Relaxed structures from a DFT study of an O vacancy in amorphous In-Zn oxide (In:Zn = 1:1)

They can include metastable forms and reference structures, such as a clean host or a free molecule. Learned potentials proposed many of the starting structures, and made any amorphous part.

A periodic cell (In36O89Zn36, charge +2), relaxed in HSE06:
161
Lattice="12.6765 0 0 0 12.6765 0 0 0 12.6765" pbc="T T T"
In 7.832 3.183 0.067
O 8.568 7.038 0.057
O 11.474 9.311 0.089
In 5.26 1.672 0.224
Zn 12.559 11.057 0.204
Zn 1.808 1.493 0.551
Zn 6.979 10.315 0.74
In 0.863 5.392 0.754
Zn 10.113 5.807 0.781
O 0.723 7.488 0.785
O 5.639 6.674 0.886
In 4.273 5.029 1.03
O 8.637 4.593 1.427
O 3.717 9.526 1.356
Zn 7.472 6.285 1.518
O 1.961 12.468 1.467
Zn 2.215 8.327 1.553
O 9.229 0.122 1.682
O 8.82 9.535 1.652
O 6.993 2.245 1.786
O 11.202 2.703 1.796
O 1.755 3.012 1.845
Zn 11.914 8.345 1.778
In 3.936 11.784 1.773
O 11.943 11.822 1.917
O 4.549 1.104 2.116
O 6.175 11.329 2.105
O 3.207 6.565 2.207
O 10.604 6.959 2.2
Zn 4.823 7.834 2.203
Zn 7.368 0.392 2.313
Zn 11.079 0.877 2.272
In 10.073 11.022 2.605
Zn 9.634 3.447 2.696
O 0.439 5.428 2.709
Zn 3.345 2.531 2.792
O 4.7 4.021 2.821
Zn 0.883 12.435 3.026
In 0.152 3.361 3.211
Zn 6.743 3.369 3.337
O 7.582 6.995 3.273
In 9.273 8.233 3.315
O 11.248 9.37 3.34
O 1.659 8.656 3.445
O 12.508 1.35 3.774
Zn 11.418 6.111 3.781
O 5.092 8.776 3.819
In 1.875 6.441 3.946
Zn 3.262 9.6 3.899
O 10.952 4.221 3.986
In 6.442 10.466 4.002
O 3.879 11.454 3.951
O 6.828 0.052 4.239
O 8.532 2.726 4.205
O 8.464 9.971 4.317
Zn 4.685 5.116 4.404
Zn 0.208 9.705 4.378
O 10.24 12.193 4.386
O 3.207 1.694 4.547
In 4.874 0.574 4.626
O 6.482 4.63 4.837
O 0.89 11.59 4.809
O 1.333 4.235 4.867
O 9.877 7.003 4.981
In 7.949 6.137 5.135
O 0.094 6.794 5.059
O 3.652 6.416 5.251
In 11.872 0.421 5.52
In 8.081 1.13 5.554
In 10.035 3.54 5.662
In 2.111 2.709 5.925
In 4.841 8.164 5.889
In 9.529 10.927 5.885
O 3.062 9.371 5.959
O 6.104 10.022 6.025
Zn 11.218 7.822 6.14
In 2.625 11.437 6.076
O 12.627 9.179 6.246
O 10.07 1.602 6.338
O 6.312 2.06 6.336
Zn 0.379 5.319 6.276
O 6.795 7.379 6.351
O 8.662 4.756 6.637
O 4.462 12.48 6.59
O 0.567 1.613 6.716
Zn 6.796 3.938 6.755
Zn 1.641 8.276 6.77
O 3.684 3.522 6.928
O 11.528 4.331 6.945
Zn 7.703 9.042 6.9
O 8.089 12.157 6.922
O 9.614 9.192 7.06
O 11.027 11.887 7.07
O 1.702 6.231 7.432
Zn 12.305 10.533 7.538
In 6.099 11.407 7.579
In 4.785 1.938 7.785
In 3.64 5.431 7.779
O 1.374 11.511 7.76
O 4.472 7.479 7.94
Zn 10.022 5.527 7.968
O 11.437 7.015 7.985
O 5.831 4.991 8.1
In 9.772 0.535 8.267
In 6.509 7.007 8.439
In 1.238 0.816 8.548
In 12.041 3.162 8.529
O 6.734 9.513 8.612
O 8.624 6.816 8.749
O 1.716 8.688 8.745
O 3.29 1.009 8.799
O 8.484 2.06 8.82
Zn 0.555 7.086 8.813
In 10.22 8.376 9.014
O 1.302 3.01 9.095
O 11.673 1.23 9.16
Zn 3.632 8.659 9.221
O 11.854 9.965 9.388
O 6.029 12.193 9.514
O 5.573 2.437 9.618
O 10.721 4.407 9.599
In 1.332 10.487 9.814
Zn 7.078 1.204 9.893
O 3.571 4.876 9.889
O 3.522 10.535 9.95
O 9.036 12.217 9.958
Zn 9.317 3.12 10.136
In 5.739 4.37 10.277
Zn 10.55 11.019 10.348
O 9.159 9.468 10.399
In 7.312 10.603 10.36
O 1.388 12.519 10.418
O 6.38 6.463 10.47
In 3.77 12.653 10.487
O 0.71 6.651 10.7
In 2.369 3.279 10.826
Zn 11.653 5.683 10.777
In 8.515 6.275 10.786
O 7.92 4.289 10.933
Zn 2.675 6.331 10.935
O 10.455 7.18 10.855
Zn 12.408 0.788 11.003
O 3.746 7.901 11.123
Zn 0.24 8.326 11.739
O 3.377 1.77 11.847
Zn 5.624 7.593 11.804
O 11.237 12.165 11.795
O 7.121 1.291 11.915
O 0.53 2.333 11.908
O 9.726 2.298 11.933
O 6.034 9.481 11.886
O 1.347 9.975 11.887
In 3.814 9.903 11.951
In 9.175 0.23 12.156
O 8.244 11.052 12.206
O 5.519 3.812 12.444
O 2.558 4.906 12.376
In 9.483 8.945 12.401
O 4.423 11.95 12.35
Zn 11.466 2.969 12.584
O 11.653 4.948 12.598

A periodic cell (In36O89Zn36), relaxed in r2SCAN:
161
Lattice="12.6765 0 0 0 12.6765 0 0 0 12.6765" pbc="T T T"
O 12.609 1.532 0.104
O 11.859 4.934 0.072
Zn 12.506 10.906 0.107
O 11.531 9.152 0.203
Zn 1.801 1.743 0.508
O 8.656 5.045 0.569
Zn 7.068 10.274 0.812
In 1.084 5.267 0.902
O 0.889 7.424 0.945
O 5.651 6.603 1.014
In 4.356 4.943 1.162
Zn 10.415 5.013 1.414
Zn 7.638 6.46 1.388
O 3.463 9.821 1.458
O 9.668 0.388 1.612
Zn 11.619 0.988 1.665
O 8.894 9.684 1.735
O 4.934 1.201 1.847
Zn 11.909 8.049 1.836
Zn 2.444 8.187 1.76
O 12.235 11.716 1.831
In 4.035 11.886 1.824
O 2.337 0.428 1.882
O 7.509 2.409 1.9
O 1.791 3.259 1.858
O 10.947 3.176 2.054
O 6.188 11.341 2.122
Zn 6.793 0.606 2.293
O 10.462 6.776 2.285
O 3.323 6.481 2.494
In 10.31 11.128 2.486
Zn 9.374 2.164 2.59
Zn 3.388 2.318 2.681
Zn 5.229 7.358 2.721
O 0.309 5.457 2.824
O 4.774 3.878 2.952
Zn 1.018 12.404 3.01
O 7.451 7 3.24
In 0.128 3.387 3.279
In 9.235 8.284 3.349
O 11.228 9.293 3.296
Zn 6.77 3.441 3.404
O 12.47 1.324 3.543
O 1.714 8.534 3.605
O 5.052 8.792 3.906
Zn 3.245 9.674 3.924
Zn 11.271 5.967 3.958
In 1.849 6.367 4.125
In 6.355 10.548 4.082
O 3.994 11.534 4.068
O 6.799 0.114 4.268
O 8.55 2.695 4.292
Zn 0.18 9.554 4.346
O 10.199 12.068 4.36
O 3.341 1.853 4.557
O 8.262 9.762 4.611
O 0.839 11.414 4.648
Zn 4.538 4.646 4.78
In 4.929 0.687 4.958
O 1.287 4.202 4.963
O 6.475 4.584 4.959
O 9.796 7.03 5.019
In 7.889 6.123 5.173
O 12.644 6.703 5.165
In 11.85 0.376 5.338
In 10.25 3.681 5.426
O 3.705 6.288 5.448
In 8.141 1.152 5.62
In 9.533 10.88 5.924
In 4.774 8.207 5.983
O 3.011 9.455 6.005
In 2.112 2.706 6.073
O 5.979 10.085 6.109
In 2.461 11.568 6.054
O 10.218 1.657 6.234
Zn 11.162 7.778 6.239
O 12.582 9.134 6.247
O 1.084 0.897 6.263
O 6.305 2.005 6.404
Zn 0.308 5.268 6.437
O 6.752 7.386 6.398
O 8.727 4.715 6.608
O 3.903 3.607 6.716
Zn 1.62 8.33 6.829
Zn 7.686 9.051 6.757
O 4.36 12.58 6.843
Zn 6.931 3.899 6.88
O 8.109 12.163 6.939
O 11.061 11.92 7.036
O 11.48 4.304 7.134
O 9.606 9.159 7.13
O 1.669 6.273 7.444
Zn 12.218 10.472 7.522
In 3.676 5.53 7.646
In 6.095 11.397 7.672
O 1.324 11.381 7.825
In 4.771 1.97 7.864
Zn 9.943 5.474 8.034
O 4.477 7.537 8.023
O 1.345 3.01 8.119
O 5.875 5.009 8.125
O 11.396 7 8.085
In 9.85 0.657 8.194
In 1.039 0.75 8.374
O 8.414 2.132 8.648
In 6.539 7.086 8.55
O 6.745 9.486 8.654
O 1.71 8.633 8.799
O 3.088 1.324 8.948
In 12.103 3.404 8.899
O 8.599 6.757 8.918
Zn 0.528 7.051 8.876
O 11.735 1.292 9.14
In 10.125 8.305 9.114
Zn 3.611 8.631 9.342
O 11.788 9.947 9.368
O 6.019 12.216 9.566
O 3.507 4.895 9.749
Zn 7.152 1.179 9.844
O 5.496 2.381 9.762
O 10.567 4.578 9.78
In 1.233 10.423 9.8
O 9.037 12.411 9.919
Zn 9.237 3.164 10.02
O 3.455 10.547 9.986
In 2.404 3.151 10.157
Zn 10.44 11.061 10.192
In 5.675 4.428 10.254
O 1.281 12.528 10.341
O 9.127 9.579 10.389
In 3.498 12.627 10.446
In 7.206 10.576 10.462
O 6.259 6.482 10.561
O 0.426 3.38 10.739
O 7.772 4.236 10.723
O 0.716 6.683 10.764
Zn 12.329 0.689 11.043
Zn 11.625 5.777 11.021
Zn 2.709 6.312 11.016
In 8.448 6.197 11.072
O 10.326 7.219 11.086
O 3.744 7.932 11.222
O 3.117 1.883 11.717
O 11.159 11.972 11.746
O 9.77 2.378 11.818
O 7.158 1.303 11.891
Zn 0.395 8.242 11.905
O 1.341 9.983 11.875
Zn 5.748 7.681 11.989
O 5.89 9.64 11.989
In 3.713 9.934 12.042
In 9.212 0.3 12.123
Zn 11.597 3.092 12.228
O 8.22 11.147 12.244
O 4.307 12.121 12.31
In 5.113 1.615 12.437
In 9.539 8.963 12.388
O 5.549 3.735 12.452
O 2.788 5.048 12.476
O 7.913 7.681 12.537
In 7.777 3.254 12.63

A periodic cell (In36O89Zn36), relaxed in HSE06:
161
Lattice="12.6765 0 0 0 12.6765 0 0 0 12.6765" pbc="T T T"
O 12.605 1.531 0.1
O 11.866 4.94 0.088
Zn 12.502 10.883 0.109
O 11.534 9.118 0.199
Zn 1.79 1.751 0.529
O 8.642 5.014 0.608
Zn 7.091 10.302 0.8
In 1.079 5.259 0.928
O 5.656 6.636 1.002
O 0.915 7.415 0.974
In 4.388 4.973 1.108
Zn 10.408 5.002 1.423
Zn 7.649 6.465 1.378
O 3.483 9.816 1.431
O 9.688 0.371 1.615
Zn 11.629 0.976 1.667
O 8.935 9.68 1.708
O 4.933 1.208 1.786
Zn 11.908 8.026 1.838
Zn 2.469 8.182 1.792
O 12.258 11.705 1.834
In 4.05 11.887 1.808
O 2.358 0.426 1.888
O 7.526 2.398 1.89
O 1.78 3.257 1.875
O 10.96 3.164 2.068
O 6.204 11.344 2.12
Zn 6.769 0.616 2.293
O 10.463 6.761 2.309
In 10.34 11.117 2.474
Zn 9.379 2.153 2.597
O 3.376 6.468 2.56
Zn 3.403 2.315 2.676
Zn 5.264 7.423 2.695
O 0.332 5.45 2.844
O 4.81 3.894 2.858
Zn 1.03 12.413 3.019
O 7.469 7.028 3.229
In 0.125 3.385 3.298
In 9.247 8.305 3.347
O 11.245 9.285 3.288
Zn 6.795 3.436 3.391
O 12.478 1.324 3.558
O 1.74 8.532 3.629
O 5.057 8.807 3.929
Zn 11.253 5.95 3.986
Zn 3.251 9.703 3.963
O 4.057 11.538 4.035
In 1.821 6.381 4.132
In 6.342 10.578 4.084
O 6.774 0.145 4.28
O 8.523 2.681 4.298
Zn 0.191 9.568 4.345
O 10.278 12.02 4.35
Zn 4.582 4.937 4.475
O 3.373 1.886 4.56
O 8.262 9.798 4.582
O 0.919 11.398 4.646
O 6.454 4.644 4.896
In 4.908 0.682 4.984
O 1.273 4.171 4.988
O 9.782 7.07 5.024
In 7.9 6.147 5.162
O 12.644 6.69 5.177
In 11.846 0.397 5.344
In 10.233 3.682 5.429
O 3.687 6.296 5.459
In 8.095 1.186 5.656
In 9.525 10.903 5.903
In 4.783 8.225 5.997
O 3.029 9.472 6.032
In 2.138 2.697 6.085
O 5.995 10.091 6.108
In 2.444 11.562 6.113
O 10.199 1.653 6.217
Zn 11.171 7.785 6.241
O 12.591 9.14 6.244
O 1.089 0.89 6.268
O 6.272 2.01 6.437
Zn 0.303 5.245 6.445
O 6.749 7.389 6.388
O 8.689 4.718 6.579
Zn 7.698 9.045 6.75
Zn 6.842 3.936 6.814
Zn 1.625 8.33 6.83
O 3.839 3.516 6.927
O 8.109 12.17 6.912
O 4.345 12.557 6.85
O 11.059 11.935 7.023
O 9.607 9.199 7.126
O 11.459 4.303 7.152
O 1.674 6.254 7.453
Zn 12.188 10.469 7.521
In 3.678 5.499 7.643
In 6.119 11.378 7.667
O 1.293 11.385 7.848
In 4.756 1.903 7.927
Zn 9.927 5.465 8.027
O 4.467 7.529 8.009
O 1.301 2.961 8.132
O 5.858 5.028 8.119
O 11.383 7.012 8.085
In 9.858 0.657 8.187
In 1.008 0.749 8.377
In 6.527 7.089 8.538
O 8.442 2.118 8.662
O 6.749 9.453 8.651
O 1.704 8.634 8.792
In 12.086 3.402 8.909
O 8.588 6.766 8.899
Zn 0.523 7.05 8.87
O 3.057 1.278 8.993
O 11.72 1.3 9.141
In 10.11 8.304 9.102
Zn 3.599 8.633 9.334
O 11.777 9.934 9.364
O 6.119 12.181 9.529
Zn 7.181 1.159 9.847
O 5.505 2.36 9.791
O 10.562 4.572 9.783
O 3.505 4.872 9.768
In 1.208 10.399 9.8
O 9.091 12.421 9.917
Zn 9.236 3.157 10.042
O 3.424 10.563 10.003
In 2.384 3.139 10.122
In 5.681 4.415 10.232
Zn 10.441 11.047 10.213
O 1.204 12.502 10.345
O 9.13 9.562 10.399
O 6.261 6.47 10.538
In 7.214 10.551 10.454
In 3.34 12.625 10.537
O 0.425 3.395 10.734
O 7.774 4.243 10.734
O 0.711 6.682 10.759
Zn 12.277 0.69 11.048
Zn 11.625 5.771 11.028
In 8.439 6.197 11.038
Zn 2.705 6.3 11.01
O 10.309 7.199 11.067
O 3.747 7.932 11.204
O 3.097 1.895 11.719
O 9.77 2.367 11.835
O 11.149 11.956 11.772
O 7.16 1.311 11.894
Zn 0.426 8.225 11.929
O 1.336 9.974 11.864
Zn 5.76 7.681 11.959
O 5.905 9.638 11.976
In 3.734 9.923 12.028
In 9.215 0.296 12.129
O 8.214 11.164 12.214
Zn 11.597 3.097 12.251
O 4.29 12.116 12.302
In 5.111 1.626 12.387
O 5.549 3.742 12.42
In 9.556 8.925 12.378
O 2.781 5.097 12.517
O 7.93 7.659 12.513
In 7.771 3.25 12.63

A periodic cell (In36O89Zn36), relaxed in r2SCAN:
161
Lattice="12.6765 0 0 0 12.6765 0 0 0 12.6765" pbc="T T T"
In 7.657 3.329 0.186
O 11.637 4.986 0.311
Zn 0.811 11.24 0.372
Zn 1.812 1.679 0.55
Zn 7.269 10.461 0.679
O 0.749 7.469 0.782
In 0.956 5.328 0.874
O 5.544 6.703 0.955
In 4.238 5.053 1.114
O 3.71 9.521 1.232
O 2.07 12.511 1.361
Zn 7.434 6.364 1.542
O 8.921 9.697 1.511
In 4.056 11.776 1.54
O 9.698 0.32 1.564
Zn 11.667 0.985 1.63
Zn 2.241 8.319 1.551
O 4.618 1.216 1.666
O 12.273 11.727 1.718
O 8.277 4.641 1.756
Zn 11.951 8.179 1.77
O 1.79 3.209 1.85
Zn 10.274 4.933 1.869
O 10.314 7.03 1.883
O 7.437 2.182 2.001
O 10.935 2.887 1.974
O 6.21 11.354 1.979
Zn 4.799 7.881 2.225
O 3.147 6.565 2.269
In 10.364 11.13 2.304
Zn 6.451 0.632 2.374
Zn 9.316 1.92 2.697
Zn 3.502 2.536 2.718
O 0.354 5.57 2.832
O 4.816 4.025 2.855
Zn 1.064 12.424 3.016
In 9.227 8.413 3.24
O 11.233 9.333 3.172
In 0.052 3.429 3.281
Zn 7.104 3.621 3.278
O 7.515 7.207 3.256
O 1.565 8.633 3.391
O 12.603 1.331 3.524
O 3.956 11.331 3.583
O 4.964 8.792 3.838
Zn 3.09 9.663 3.933
O 10.886 4.468 4.016
Zn 11.513 6.292 4.022
In 1.948 6.41 4.028
In 6.238 10.562 3.966
O 10.356 12.01 4.239
O 6.367 0.105 4.272
Zn 0.102 9.649 4.328
O 8.524 2.447 4.447
O 3.323 1.826 4.469
O 8.21 9.857 4.544
Zn 4.696 4.776 4.639
O 0.761 11.474 4.658
O 1.291 4.168 4.932
O 6.609 4.614 4.888
O 9.936 7.185 4.873
In 7.982 6.245 5.031
In 4.271 0.119 5.069
In 11.9 0.377 5.324
O 0.286 6.861 5.269
O 3.699 6.243 5.362
In 10.037 3.501 5.618
In 7.466 1.153 5.774
In 9.527 10.984 5.811
In 4.737 8.165 5.864
O 2.845 9.217 5.899
In 2.188 2.678 6.022
O 5.883 10.101 6.052
O 12.427 9.255 6.216
In 2.267 11.347 6.237
O 6.755 7.392 6.296
Zn 10.988 7.968 6.289
O 0.901 1.126 6.374
O 10.427 1.646 6.364
Zn 0.374 5.226 6.361
O 8.808 4.955 6.522
Zn 7.668 9.082 6.536
Zn 1.38 8.131 6.649
O 5.498 0.429 6.735
O 3.953 3.583 6.7
Zn 6.992 4.258 6.883
O 11.52 4.318 7.046
O 11.036 11.861 7.026
O 8.211 12.209 6.974
O 9.544 9.25 7.107
O 7.037 2.441 7.355
In 3.657 5.492 7.647
O 1.644 6.114 7.551
Zn 12.042 10.395 7.696
In 6.239 11.378 7.657
In 4.95 2.108 7.882
O 4.457 7.527 7.887
O 1.065 11.402 7.908
Zn 10.042 5.557 7.956
O 11.363 7.087 8.043
In 9.998 0.618 8.127
O 5.816 5.095 8.148
In 1.155 0.812 8.428
In 6.505 7.182 8.45
O 3.315 0.852 8.467
O 1.493 2.982 8.478
O 1.622 8.648 8.64
O 6.837 9.431 8.577
In 12.106 3.421 8.84
O 8.6 6.839 8.758
Zn 0.483 7.053 8.861
O 11.803 1.347 9.14
In 10.081 8.378 9.14
Zn 3.514 8.599 9.131
O 10.358 4.452 9.609
O 11.781 9.805 9.563
O 6.067 12.07 9.599
O 8.818 1.214 9.687
O 3.537 4.981 9.79
In 1.261 10.413 9.782
O 3.475 10.483 9.808
O 5.362 2.365 9.93
Zn 6.92 1.1 10.035
Zn 9.237 3.021 10.209
In 3.606 12.592 10.246
In 5.637 4.467 10.278
O 6.341 6.481 10.423
In 7.222 10.371 10.434
O 1.35 12.506 10.393
In 2.206 3.514 10.492
In 8.505 6.067 10.727
O 0.713 6.755 10.742
O 9.132 9.391 10.693
O 0.168 3.869 10.784
O 7.735 4.154 10.852
Zn 12.329 0.672 10.992
Zn 2.672 6.433 10.986
O 10.408 6.981 10.984
O 3.858 7.902 11.011
Zn 11.733 5.55 11.064
Zn 10.734 10.503 11.128
O 10.83 12.307 11.434
O 2.985 1.922 11.621
Zn 0.27 8.346 11.754
In 3.9 9.85 11.821
Zn 5.892 7.574 11.91
O 1.52 9.947 11.872
O 8.008 11.507 11.948
O 7.015 1.453 12.007
O 6.059 9.504 11.984
O 9.61 2.581 12.12
O 4.334 12.035 12.106
In 9.098 0.518 12.164
In 4.972 1.762 12.328
O 2.621 5.016 12.373
O 5.457 3.878 12.469
O 7.98 7.104 12.51
Zn 11.435 3.104 12.59
In 9.676 8.232 12.644
O 11.466 9.302 12.629
O 12.635 1.581 12.671

A periodic cell (In36O89Zn36), relaxed in HSE06:
161
Lattice="12.6765 0 0 0 12.6765 0 0 0 12.6765" pbc="T T T"
In 7.658 3.317 0.191
O 11.648 4.977 0.328
Zn 0.827 11.259 0.356
Zn 1.795 1.683 0.555
Zn 7.272 10.474 0.681
O 0.744 7.461 0.789
In 0.952 5.327 0.893
O 5.553 6.725 0.96
In 4.247 5.091 1.067
O 3.703 9.522 1.208
O 2.075 12.509 1.356
Zn 7.446 6.373 1.543
O 8.933 9.701 1.519
In 4.06 11.783 1.531
O 9.71 0.301 1.584
Zn 11.674 0.972 1.634
O 4.617 1.225 1.626
Zn 2.227 8.327 1.556
O 8.282 4.638 1.739
Zn 11.923 8.168 1.746
O 12.278 11.71 1.714
O 1.775 3.2 1.857
Zn 10.28 4.943 1.871
O 10.288 7.038 1.86
O 7.455 2.175 2.008
O 10.944 2.879 1.991
O 6.209 11.352 1.989
Zn 4.78 7.929 2.2
O 3.16 6.584 2.271
In 10.383 11.117 2.312
Zn 6.424 0.646 2.38
Zn 9.33 1.901 2.711
Zn 3.517 2.551 2.71
O 4.798 4.059 2.781
O 0.368 5.567 2.848
Zn 1.062 12.414 3.014
In 9.238 8.415 3.239
O 11.237 9.318 3.168
In 0.054 3.42 3.284
Zn 7.194 3.626 3.284
O 7.553 7.196 3.266
O 1.582 8.643 3.399
O 12.611 1.325 3.528
O 3.952 11.342 3.56
O 4.983 8.8 3.845
O 10.89 4.459 4.025
In 1.951 6.446 4.011
Zn 3.107 9.676 3.954
In 6.247 10.567 3.97
Zn 11.536 6.267 4.082
O 10.392 11.987 4.241
O 6.342 0.105 4.278
Zn 0.1 9.652 4.328
Zn 4.766 4.973 4.45
O 3.381 1.825 4.46
O 8.533 2.436 4.471
O 8.217 9.865 4.538
O 0.77 11.47 4.663
O 6.624 4.659 4.839
O 1.271 4.125 4.939
O 9.953 7.192 4.877
In 8.009 6.266 5.049
In 4.251 0.092 5.081
In 11.921 0.372 5.323
O 3.705 6.265 5.328
O 0.328 6.846 5.287
In 10.05 3.505 5.632
In 7.413 1.158 5.764
In 9.521 10.998 5.799
In 4.743 8.181 5.873
O 2.857 9.222 5.908
In 2.217 2.651 5.975
O 5.897 10.104 6.051
O 12.427 9.251 6.213
O 10.49 1.665 6.349
O 6.76 7.391 6.296
Zn 10.974 7.99 6.31
In 2.263 11.352 6.253
O 0.922 1.126 6.373
Zn 0.411 5.198 6.377
O 8.801 4.942 6.515
Zn 1.385 8.135 6.645
Zn 7.672 9.081 6.553
O 5.469 0.4 6.755
O 3.878 3.524 6.842
Zn 6.953 4.263 6.842
O 8.209 12.231 6.924
O 11.021 11.871 7.016
O 11.525 4.328 7.066
O 9.547 9.274 7.111
O 6.961 2.451 7.3
O 1.667 6.093 7.572
In 6.263 11.373 7.648
In 3.665 5.467 7.666
Zn 12.028 10.407 7.684
In 4.921 2.054 7.923
O 4.455 7.517 7.877
O 1.058 11.406 7.912
Zn 10.039 5.546 7.969
In 9.999 0.645 8.088
O 5.812 5.106 8.143
O 11.352 7.094 8.051
In 1.139 0.813 8.422
In 6.5 7.179 8.448
O 3.292 0.831 8.546
O 1.458 2.952 8.536
O 1.618 8.647 8.631
O 6.842 9.406 8.572
O 8.596 6.837 8.764
In 12.098 3.418 8.857
Zn 0.483 7.051 8.854
O 11.79 1.349 9.123
In 10.077 8.368 9.148
Zn 3.51 8.604 9.124
O 8.819 1.256 9.618
O 10.367 4.443 9.617
O 11.773 9.8 9.553
O 6.187 12.029 9.575
O 3.542 4.959 9.814
In 1.244 10.396 9.771
O 3.448 10.496 9.822
O 5.393 2.361 9.943
Zn 6.943 1.072 10.053
Zn 9.233 3.025 10.229
In 5.65 4.459 10.264
In 3.462 12.603 10.336
O 6.338 6.473 10.414
In 7.24 10.359 10.43
O 1.283 12.484 10.403
In 2.19 3.508 10.484
In 8.492 6.076 10.729
O 0.704 6.755 10.736
O 9.132 9.386 10.685
O 0.165 3.869 10.8
O 7.743 4.169 10.877
Zn 12.272 0.688 10.978
Zn 2.663 6.424 10.981
O 10.386 6.972 10.99
O 3.847 7.902 11
Zn 11.727 5.549 11.079
Zn 10.735 10.498 11.123
O 10.797 12.303 11.433
O 2.981 1.921 11.619
Zn 0.27 8.341 11.761
In 3.911 9.841 11.804
Zn 5.906 7.575 11.904
O 1.502 9.943 11.856
O 8.013 11.504 11.949
O 7.014 1.451 12.022
O 6.062 9.506 11.966
O 9.601 2.554 12.134
O 4.316 12.012 12.105
In 9.094 0.501 12.208
In 4.977 1.793 12.304
O 5.459 3.889 12.449
O 2.609 5.032 12.395
O 7.974 7.113 12.502
Zn 11.427 3.097 12.611
In 9.662 8.234 12.638
O 11.447 9.283 12.618
O 12.623 1.568 12.668

A periodic cell (In36O89Zn36), relaxed in r2SCAN:
161
Lattice="12.6765 0 0 0 12.6765 0 0 0 12.6765" pbc="T T T"
O 11.924 4.87 0.028
Zn 12.528 10.915 0.09
O 11.539 9.177 0.163
Zn 1.794 1.769 0.511
O 8.675 5.034 0.58
Zn 7.049 10.261 0.818
In 1.128 5.292 0.891
O 0.91 7.452 0.887
O 5.673 6.596 1.009
In 4.374 4.94 1.154
Zn 10.444 5.064 1.429
Zn 7.652 6.456 1.397
O 3.477 9.823 1.439
O 9.681 0.388 1.627
Zn 11.66 0.985 1.625
Zn 2.455 8.195 1.736
O 4.934 1.196 1.831
O 10.914 3.098 1.847
Zn 11.945 8.087 1.791
O 8.895 9.702 1.75
O 12.252 11.742 1.805
In 4.025 11.886 1.816
O 2.325 0.429 1.852
O 7.528 2.411 1.938
O 1.793 3.27 1.851
O 6.18 11.336 2.125
O 10.479 6.829 2.224
Zn 6.784 0.607 2.295
O 3.347 6.49 2.459
In 10.329 11.14 2.479
Zn 9.398 2.177 2.643
Zn 3.404 2.338 2.649
Zn 5.227 7.362 2.706
O 0.389 5.534 2.781
O 4.791 3.887 2.951
Zn 1.028 12.425 3.009
O 7.478 7.004 3.244
In 0.095 3.444 3.274
In 9.248 8.299 3.346
O 11.247 9.296 3.262
Zn 6.785 3.438 3.42
O 12.454 1.351 3.532
O 1.725 8.529 3.574
Zn 11.39 6.161 3.914
O 5.058 8.786 3.901
Zn 3.247 9.665 3.915
In 1.902 6.355 4.115
In 6.367 10.528 4.079
O 3.964 11.528 4.063
O 11.107 4.285 4.249
O 6.784 0.086 4.268
Zn 0.188 9.526 4.333
O 8.565 2.638 4.362
O 10.224 12.025 4.375
O 3.375 1.842 4.506
O 8.267 9.751 4.635
O 0.819 11.392 4.614
Zn 4.551 4.618 4.796
O 1.359 4.232 4.917
In 4.915 0.648 4.971
O 6.507 4.59 4.953
O 9.819 7.047 5.012
In 7.909 6.146 5.18
O 0.072 6.759 5.218
In 11.893 0.313 5.318
O 3.73 6.287 5.438
In 8.099 1.073 5.651
In 10.069 3.53 5.771
In 2.136 2.682 5.982
In 4.763 8.198 5.983
O 2.979 9.426 5.99
In 9.556 10.859 5.952
In 2.436 11.543 6.046
O 5.955 10.079 6.106
O 1.136 0.834 6.205
O 12.544 9.153 6.237
O 10.215 1.526 6.275
Zn 11.155 7.772 6.267
O 6.293 1.987 6.416
Zn 0.283 5.194 6.375
O 6.752 7.384 6.401
O 3.929 3.607 6.668
O 8.665 4.774 6.704
Zn 1.57 8.262 6.773
Zn 7.672 9.056 6.758
Zn 6.86 3.902 6.872
O 4.342 12.569 6.858
O 8.097 12.106 6.958
O 11.081 11.901 7.069
O 11.454 4.301 7.222
O 9.592 9.14 7.152
O 1.652 6.213 7.443
In 3.662 5.512 7.644
Zn 12.226 10.452 7.551
In 6.066 11.374 7.684
O 1.313 11.394 7.824
In 4.734 1.973 7.876
O 1.308 2.986 7.926
O 4.47 7.526 8.016
O 5.862 5.015 8.127
Zn 9.973 5.492 8.12
O 11.397 7.006 8.111
In 9.903 0.643 8.242
In 1.055 0.789 8.338
O 8.459 2.127 8.634
In 6.535 7.082 8.554
O 6.729 9.45 8.657
O 1.699 8.626 8.757
Zn 0.549 7.019 8.864
O 3.057 1.377 8.969
In 12.269 3.496 9
O 8.605 6.749 8.953
In 10.121 8.313 9.13
O 11.772 1.385 9.178
Zn 3.601 8.643 9.309
O 11.786 9.934 9.395
O 6.07 12.195 9.566
O 5.541 2.363 9.745
O 3.537 4.888 9.745
Zn 7.177 1.17 9.833
In 1.246 10.42 9.773
O 10.655 4.541 9.864
O 9.059 12.417 9.945
Zn 9.248 3.177 10.006
O 3.458 10.569 9.958
In 5.674 4.413 10.247
Zn 10.444 11.051 10.223
In 2.255 3.254 10.263
O 1.247 12.52 10.317
O 9.119 9.582 10.395
In 7.193 10.552 10.462
In 3.424 12.662 10.461
O 6.256 6.477 10.569
O 7.782 4.237 10.726
O 0.726 6.676 10.758
Zn 12.3 0.673 11.02
Zn 2.741 6.316 10.985
Zn 11.614 5.84 11.073
In 8.423 6.207 11.1
O 10.304 7.23 11.113
O 3.741 7.948 11.199
O 3.109 1.898 11.721
O 9.665 2.341 11.804
O 11.148 11.983 11.773
O 7.139 1.28 11.909
Zn 0.417 8.268 11.86
O 1.358 10.004 11.855
Zn 5.731 7.678 11.987
O 5.884 9.634 11.988
In 3.714 9.95 12.017
In 9.175 0.273 12.153
O 8.216 11.113 12.251
O 4.281 12.118 12.297
In 5.102 1.599 12.415
O 2.811 5.035 12.443
In 9.532 8.981 12.406
Zn 11.296 3.055 12.528
O 5.557 3.725 12.451
In 7.752 3.247 12.643
O 7.909 7.695 12.56
O 12.613 1.633 12.668
